Relaxed structures: BaMgAg2V2O8

In BaMgAg2V2O8, one V atom in 6 was replaced by Nb, Sn or W. All runs used one cell of 42 atoms, in which the atoms and the lattice relaxed.

BaMgAg2V2O8 (P-3), relaxed in r2SCAN+rVV10:
{"group": "P-3", "cell": {"a": 5.487, "c": 7.16}, "sites": [["Ag", "2d", "1/3", "2/3", 0.6791], ["Ba", "1a", 0, 0, 0], ["Mg", "1b", 0, 0, 0.5], ["O", "2d", "1/3", "2/3", 0.0157], ["O", "6g", 0.089, 0.7567, 0.3241], ["V", "2d", "1/3", "2/3", 0.25]]}

BaMgAg2V2O8 (P-3), relaxed in r2SCAN0:
{"group": "P-3", "cell": {"a": 5.491, "c": 7.178}, "sites": [["Ag", "2d", "1/3", "2/3", 0.3197], ["Ba", "1a", 0, 0, 0], ["Mg", "1b", 0, 0, 0.5], ["O", "2d", "1/3", "2/3", 0.9812], ["O", "6g", 0.0966, 0.3353, 0.6763], ["V", "2d", "1/3", "2/3", 0.7504]]}

Nb substituting for V in BaMgAg2V2O8 (P-3), 1 in 6, relaxed in r2SCAN:
{"group": "R3", "cell": {"a": 9.595, "c": 21.693}, "sites": [["Ag", "3a", 0, 0, 0.2303], ["Ag", "3a", 0, 0, 0.5613], ["Ag", "3a", 0, 0, 0.8914], ["Ag", "9b", 0.0014, 0.3394, 0.4393], ["Ba", "9b", 0.0044, 0.6584, 0.9996], ["Mg", "9b", 0.0016, 0.6639, 0.1671], ["Nb", "3a", 0, 0, 0.0832], ["O", "3a", 0, 0, 0.0001], ["O", "3a", 0, 0, 0.341], ["O", "3a", 0, 0, 0.673], ["O", "9b", 0.0017, 0.3281, 0.3269], ["O", "9b", 0.0481, 0.8579, 0.7751], ["O", "9b", 0.0564, 0.8477, 0.1069], ["O", "9b", 0.0596, 0.8667, 0.4431], ["O", "9b", 0.1913, 0.3831, 0.5599], ["O", "9b", 0.1913, 0.3847, 0.2253], ["O", "9b", 0.1928, 0.3865, 0.8909], ["V", "3a", 0, 0, 0.4188], ["V", "3a", 0, 0, 0.7504], ["V", "9b", 0.0008, 0.3337, 0.9162]]}

Nb substituting for V in BaMgAg2V2O8 (P-3), 1 in 6, relaxed in PBEsol:
{"group": "R3", "cell": {"a": 9.522, "c": 21.643}, "sites": [["Ag", "3a", 0, 0, 0.2269], ["Ag", "3a", 0, 0, 0.5649], ["Ag", "3a", 0, 0, 0.8967], ["Ag", "9b", 0.0007, 0.3413, 0.7705], ["Ba", "9b", 0.008, 0.6583, 0.3331], ["Mg", "9b", 0.0016, 0.663, 0.5005], ["Nb", "3a", 0, 0, 0.4176], ["O", "3a", 0, 0, 0.0065], ["O", "3a", 0, 0, 0.3346], ["O", "3a", 0, 0, 0.6748], ["O", "9b", 0.0022, 0.3241, 0.6598], ["O", "9b", 0.0527, 0.8588, 0.108], ["O", "9b", 0.0614, 0.8482, 0.4396], ["O", "9b", 0.0657, 0.8692, 0.7763], ["O", "9b", 0.1935, 0.8049, 0.8943], ["O", "9b", 0.195, 0.3901, 0.5587], ["O", "9b", 0.1953, 0.8032, 0.224], ["V", "3a", 0, 0, 0.0841], ["V", "3a", 0, 0, 0.7528], ["V", "9b", 0.0014, 0.3344, 0.249]]}

Nb substituting for V in BaMgAg2V2O8 (P-3), 1 in 6, relaxed in r2SCAN+rVV10:
{"group": "R3", "cell": {"a": 9.557, "c": 21.531}, "sites": [["Ag", "3a", 0, 0, 0.2234], ["Ag", "3a", 0, 0, 0.5627], ["Ag", "3a", 0, 0, 0.8936], ["Ag", "9b", 0.0015, 0.3397, 0.7737], ["Ba", "9b", 0.0044, 0.6587, 0.3329], ["Mg", "9b", 0.0017, 0.6638, 0.5004], ["Nb", "3a", 0, 0, 0.4162], ["O", "3a", 0, 0, 0.0053], ["O", "3a", 0, 0, 0.3325], ["O", "3a", 0, 0, 0.6735], ["O", "9b", 0.0014, 0.3282, 0.6611], ["O", "9b", 0.048, 0.8574, 0.1083], ["O", "9b", 0.0567, 0.8474, 0.4401], ["O", "9b", 0.06, 0.8665, 0.7764], ["O", "9b", 0.1914, 0.8079, 0.8934], ["O", "9b", 0.1915, 0.3849, 0.5587], ["O", "9b", 0.1932, 0.8066, 0.2242], ["V", "3a", 0, 0, 0.0834], ["V", "3a", 0, 0, 0.7518], ["V", "9b", 0.0008, 0.3335, 0.2499]]}

Nb substituting for V in BaMgAg2V2O8 (P-3), 1 in 6, relaxed in r2SCAN0:
{"group": "R3", "cell": {"a": 9.567, "c": 21.581}, "sites": [["Ag", "3a", 0, 0, 0.224], ["Ag", "3a", 0, 0, 0.5633], ["Ag", "3a", 0, 0, 0.894], ["Ag", "9b", 0.0017, 0.3385, 0.7735], ["Ba", "9b", 0.004, 0.6584, 0.3328], ["Mg", "9b", 0.0016, 0.6641, 0.5004], ["Nb", "3a", 0, 0, 0.4155], ["O", "3a", 0, 0, 0.0064], ["O", "3a", 0, 0, 0.3328], ["O", "3a", 0, 0, 0.6744], ["O", "9b", 0.0017, 0.3289, 0.6602], ["O", "9b", 0.0445, 0.8572, 0.1082], ["O", "9b", 0.0532, 0.8474, 0.4402], ["O", "9b", 0.0555, 0.8655, 0.7762], ["O", "9b", 0.188, 0.3787, 0.8932], ["O", "9b", 0.1883, 0.3805, 0.5589], ["O", "9b", 0.1896, 0.3824, 0.2245], ["V", "3a", 0, 0, 0.0833], ["V", "3a", 0, 0, 0.7516], ["V", "9b", 0.0006, 0.3336, 0.2501]]}

Nb substituting for V in BaMgAg2V2O8 (P-3), 1 in 6, relaxed in HSE06:
{"group": "R3", "cell": {"a": 9.615, "c": 21.84}, "sites": [["Ag", "3a", 0, 0, 0.2265], ["Ag", "3a", 0, 0, 0.5649], ["Ag", "3a", 0, 0, 0.8959], ["Ag", "9b", 0.0013, 0.3386, 0.7716], ["Ba", "9b", 0.005, 0.6577, 0.3328], ["Mg", "9b", 0.0014, 0.6639, 0.5003], ["Nb", "3a", 0, 0, 0.4162], ["O", "3a", 0, 0, 0.0076], ["O", "3a", 0, 0, 0.3343], ["O", "3a", 0, 0, 0.6755], ["O", "9b", 0.0025, 0.328, 0.659], ["O", "9b", 0.0461, 0.858, 0.1081], ["O", "9b", 0.0542, 0.8479, 0.44], ["O", "9b", 0.0569, 0.8663, 0.776], ["O", "9b", 0.1884, 0.3799, 0.8934], ["O", "9b", 0.1894, 0.3819, 0.559], ["O", "9b", 0.1903, 0.384, 0.2245], ["V", "3a", 0, 0, 0.0838], ["V", "3a", 0, 0, 0.752], ["V", "9b", 0.0001, 0.3326, 0.5829]]}

Sn substituting for V in BaMgAg2V2O8 (P-3), 1 in 6, spin-polarized, relaxed in r2SCAN:
{"group": "R3", "cell": {"a": 9.604, "c": 21.665}, "sites": [["Ag", "3a", 0, 0, 0.2286], ["Ag", "3a", 0, 0, 0.5617], ["Ag", "3a", 0, 0, 0.8954], ["Ag", "9b", 0.0005, 0.3409, 0.4403], ["Ba", "9b", 0.005, 0.6781, 0.3335], ["Mg", "9b", 0.001, 0.6703, 0.5001], ["O", "3a", 0, 0, 0.3411], ["O", "3a", 0, 0, 0.6732], ["O", "3a", 0, 0, 0.9924], ["O", "9b", 0.0037, 0.3417, 0.9936], ["O", "9b", 0.0489, 0.8603, 0.777], ["O", "9b", 0.0627, 0.8694, 0.4436], ["O", "9b", 0.0631, 0.8435, 0.1047], ["O", "9b", 0.1919, 0.3863, 0.2252], ["O", "9b", 0.1924, 0.3862, 0.5596], ["O", "9b", 0.1928, 0.3871, 0.8914], ["Sn", "3a", 0, 0, 0.0821], ["V", "3a", 0, 0, 0.419], ["V", "3a", 0, 0, 0.7507], ["V", "9b", 0.0004, 0.3327, 0.2497]]}

Sn substituting for V in BaMgAg2V2O8 (P-3), 1 in 6, spin-polarized, relaxed in PBEsol:
{"group": "R3", "cell": {"a": 9.536, "c": 21.62}, "sites": [["Ag", "3a", 0, 0, 0.2294], ["Ag", "3a", 0, 0, 0.5636], ["Ag", "3a", 0, 0, 0.8968], ["Ag", "9b", 0.0022, 0.3432, 0.4386], ["Ba", "9b", 0.0015, 0.6773, 0.3333], ["Mg", "9b", 0.0019, 0.6712, 0.5003], ["O", "3a", 0, 0, 0.3409], ["O", "3a", 0, 0, 0.6734], ["O", "3a", 0, 0, 0.9942], ["O", "9b", 0.004, 0.3269, 0.3267], ["O", "9b", 0.0531, 0.8609, 0.7764], ["O", "9b", 0.0671, 0.8707, 0.443], ["O", "9b", 0.0695, 0.8442, 0.1045], ["O", "9b", 0.1946, 0.3897, 0.56], ["O", "9b", 0.1951, 0.8037, 0.2258], ["O", "9b", 0.1961, 0.3922, 0.8912], ["Sn", "3a", 0, 0, 0.0841], ["V", "3a", 0, 0, 0.419], ["V", "3a", 0, 0, 0.7508], ["V", "9b", 0.0009, 0.3353, 0.916]]}

Sn substituting for V in BaMgAg2V2O8 (P-3), 1 in 6, spin-polarized, relaxed in r2SCAN+rVV10:
{"group": "R3", "cell": {"a": 9.565, "c": 21.505}, "sites": [["Ag", "3a", 0, 0, 0.2273], ["Ag", "3a", 0, 0, 0.5609], ["Ag", "3a", 0, 0, 0.8938], ["Ag", "9b", 0.0008, 0.3412, 0.7745], ["Ba", "9b", 0.0052, 0.6774, 0.6668], ["Mg", "9b", 0.0009, 0.6704, 0.8335], ["O", "3a", 0, 0, 0.0055], ["O", "3a", 0, 0, 0.3249], ["O", "3a", 0, 0, 0.6734], ["O", "9b", 0.0029, 0.3409, 0.3279], ["O", "9b", 0.0486, 0.8597, 0.1103], ["O", "9b", 0.0629, 0.8691, 0.7769], ["O", "9b", 0.0635, 0.8434, 0.4381], ["O", "9b", 0.1922, 0.3864, 0.5587], ["O", "9b", 0.1931, 0.3865, 0.8929], ["O", "9b", 0.1934, 0.3871, 0.2249], ["Sn", "3a", 0, 0, 0.4152], ["V", "3a", 0, 0, 0.0836], ["V", "3a", 0, 0, 0.752], ["V", "9b", 0.0002, 0.3327, 0.5834]]}

Sn substituting for V in BaMgAg2V2O8 (P-3), 1 in 6, spin-polarized, relaxed in r2SCAN0:
{"group": "R3", "cell": {"a": 9.575, "c": 21.531}, "sites": [["Ag", "3a", 0, 0, 0.2292], ["Ag", "3a", 0, 0, 0.5612], ["Ag", "3a", 0, 0, 0.8966], ["Ag", "9b", 0.0057, 0.3335, 0.7737], ["Ba", "9b", 0.0056, 0.6563, 0.0008], ["Mg", "9b", 0.0027, 0.6671, 0.1664], ["O", "3a", 0, 0, 0.3421], ["O", "3a", 0, 0, 0.6735], ["O", "3a", 0, 0, 0.9899], ["O", "9b", 0.0031, 0.3423, 0.993], ["O", "9b", 0.0453, 0.8602, 0.7776], ["O", "9b", 0.0566, 0.8413, 0.1031], ["O", "9b", 0.0587, 0.8683, 0.4443], ["O", "9b", 0.1875, 0.3831, 0.2245], ["O", "9b", 0.1913, 0.3843, 0.8921], ["O", "9b", 0.1932, 0.3887, 0.5602], ["Sn", "3a", 0, 0, 0.0805], ["V", "3a", 0, 0, 0.4196], ["V", "3a", 0, 0, 0.7507], ["V", "9b", 0.0011, 0.3335, 0.9165]]}

Sn substituting for V in BaMgAg2V2O8 (P-3), 1 in 6, spin-polarized, relaxed in HSE06:
{"group": "R3", "cell": {"a": 9.628, "c": 21.788}, "sites": [["Ag", "3a", 0, 0, 0.2321], ["Ag", "3a", 0, 0, 0.564], ["Ag", "3a", 0, 0, 0.8968], ["Ag", "9b", 0.0004, 0.3395, 0.772], ["Ba", "9b", 0.0087, 0.6574, 0.3342], ["Mg", "9b", 0.0025, 0.6668, 0.4997], ["O", "3a", 0, 0, 0.0082], ["O", "3a", 0, 0, 0.3248], ["O", "3a", 0, 0, 0.6766], ["O", "9b", 0.0061, 0.3455, 0.3251], ["O", "9b", 0.0467, 0.8607, 0.1108], ["O", "9b", 0.0585, 0.8416, 0.4359], ["O", "9b", 0.0595, 0.8686, 0.7775], ["O", "9b", 0.1886, 0.3843, 0.5579], ["O", "9b", 0.192, 0.3862, 0.2251], ["O", "9b", 0.1929, 0.3892, 0.894], ["Sn", "3a", 0, 0, 0.4147], ["V", "3a", 0, 0, 0.0847], ["V", "3a", 0, 0, 0.7535], ["V", "9b", 0.0016, 0.3346, 0.2493]]}

W substituting for V in BaMgAg2V2O8 (P-3), 1 in 6, relaxed in r2SCAN:
{"group": "R3", "cell": {"a": 9.625, "c": 21.638}, "sites": [["Ag", "3a", 0, 0, 0.2245], ["Ag", "3a", 0, 0, 0.5617], ["Ag", "3a", 0, 0, 0.8939], ["Ag", "9b", 0.0009, 0.3248, 0.1062], ["Ba", "9b", 0.0096, 0.6501, 0.3315], ["Mg", "9b", 0.0002, 0.6618, 0.5015], ["O", "3a", 0, 0, 0.0049], ["O", "3a", 0, 0, 0.3369], ["O", "3a", 0, 0, 0.6749], ["O", "9b", 0.0133, 0.3454, 0.3278], ["O", "9b", 0.0425, 0.8538, 0.1074], ["O", "9b", 0.0494, 0.8491, 0.439], ["O", "9b", 0.0543, 0.8628, 0.7771], ["O", "9b", 0.1858, 0.3813, 0.5568], ["O", "9b", 0.1866, 0.8038, 0.8965], ["O", "9b", 0.1901, 0.3827, 0.2227], ["V", "3a", 0, 0, 0.0827], ["V", "3a", 0, 0, 0.753], ["V", "9b", 0.0004, 0.3303, 0.25], ["W", "3a", 0, 0, 0.418]]}

W substituting for V in BaMgAg2V2O8 (P-3), 1 in 6, relaxed in PBEsol:
{"group": "R3", "cell": {"a": 9.555, "c": 21.605}, "sites": [["Ag", "3a", 0, 0, 0.2291], ["Ag", "3a", 0, 0, 0.5623], ["Ag", "3a", 0, 0, 0.8939], ["Ag", "9b", 0.004, 0.3257, 0.77], ["Ba", "9b", 0.0131, 0.6501, 0.9982], ["Mg", "9b", 0.0001, 0.6605, 0.1682], ["O", "3a", 0, 0, 0.0051], ["O", "3a", 0, 0, 0.3419], ["O", "3a", 0, 0, 0.6718], ["O", "9b", 0.0178, 0.3501, 0.9936], ["O", "9b", 0.046, 0.854, 0.7735], ["O", "9b", 0.0559, 0.8507, 0.1062], ["O", "9b", 0.0611, 0.8659, 0.4435], ["O", "9b", 0.188, 0.8002, 0.5646], ["O", "9b", 0.1899, 0.3869, 0.224], ["O", "9b", 0.1934, 0.3878, 0.889], ["V", "3a", 0, 0, 0.4203], ["V", "3a", 0, 0, 0.7496], ["V", "9b", 0.001, 0.3311, 0.9159], ["W", "3a", 0, 0, 0.0864]]}

W substituting for V in BaMgAg2V2O8 (P-3), 1 in 6, relaxed in r2SCAN+rVV10:
{"group": "R3", "cell": {"a": 9.583, "c": 21.472}, "sites": [["Ag", "3a", 0, 0, 0.2234], ["Ag", "3a", 0, 0, 0.5609], ["Ag", "3a", 0, 0, 0.8929], ["Ag", "9b", 0.0013, 0.3254, 0.1075], ["Ba", "9b", 0.009, 0.6508, 0.3316], ["Mg", "9b", 0.0004, 0.6623, 0.5014], ["O", "3a", 0, 0, 0.0039], ["O", "3a", 0, 0, 0.3361], ["O", "3a", 0, 0, 0.6739], ["O", "9b", 0.0127, 0.3442, 0.3288], ["O", "9b", 0.0428, 0.8536, 0.1073], ["O", "9b", 0.0499, 0.8484, 0.4386], ["O", "9b", 0.0549, 0.8627, 0.777], ["O", "9b", 0.1859, 0.3815, 0.5568], ["O", "9b", 0.1861, 0.8027, 0.8965], ["O", "9b", 0.1906, 0.3831, 0.2228], ["V", "3a", 0, 0, 0.0824], ["V", "3a", 0, 0, 0.7526], ["V", "9b", 0.0002, 0.3298, 0.2504], ["W", "3a", 0, 0, 0.4178]]}

W substituting for V in BaMgAg2V2O8 (P-3), 1 in 6, relaxed in HSE06:
{"group": "R3", "cell": {"a": 9.673, "c": 21.764}, "sites": [["Ag", "3a", 0, 0, 0.2282], ["Ag", "3a", 0, 0, 0.5617], ["Ag", "3a", 0, 0, 0.8928], ["Ag", "9b", 0.0012, 0.3254, 0.7718], ["Ba", "9b", 0.0098, 0.6486, 0.998], ["Mg", "9b", 0.0055, 0.6719, 0.5014], ["O", "3a", 0, 0, 0.0043], ["O", "3a", 0, 0, 0.3428], ["O", "3a", 0, 0, 0.6729], ["O", "9b", 0.0034, 0.322, 0.3265], ["O", "9b", 0.0371, 0.8529, 0.774], ["O", "9b", 0.0436, 0.8464, 0.1049], ["O", "9b", 0.0508, 0.8624, 0.4434], ["O", "9b", 0.1827, 0.3762, 0.2236], ["O", "9b", 0.1847, 0.3738, 0.8905], ["O", "9b", 0.1852, 0.8089, 0.5636], ["V", "3a", 0, 0, 0.4196], ["V", "3a", 0, 0, 0.7495], ["V", "9b", 0.0001, 0.3312, 0.9167], ["W", "3a", 0, 0, 0.0846]]}
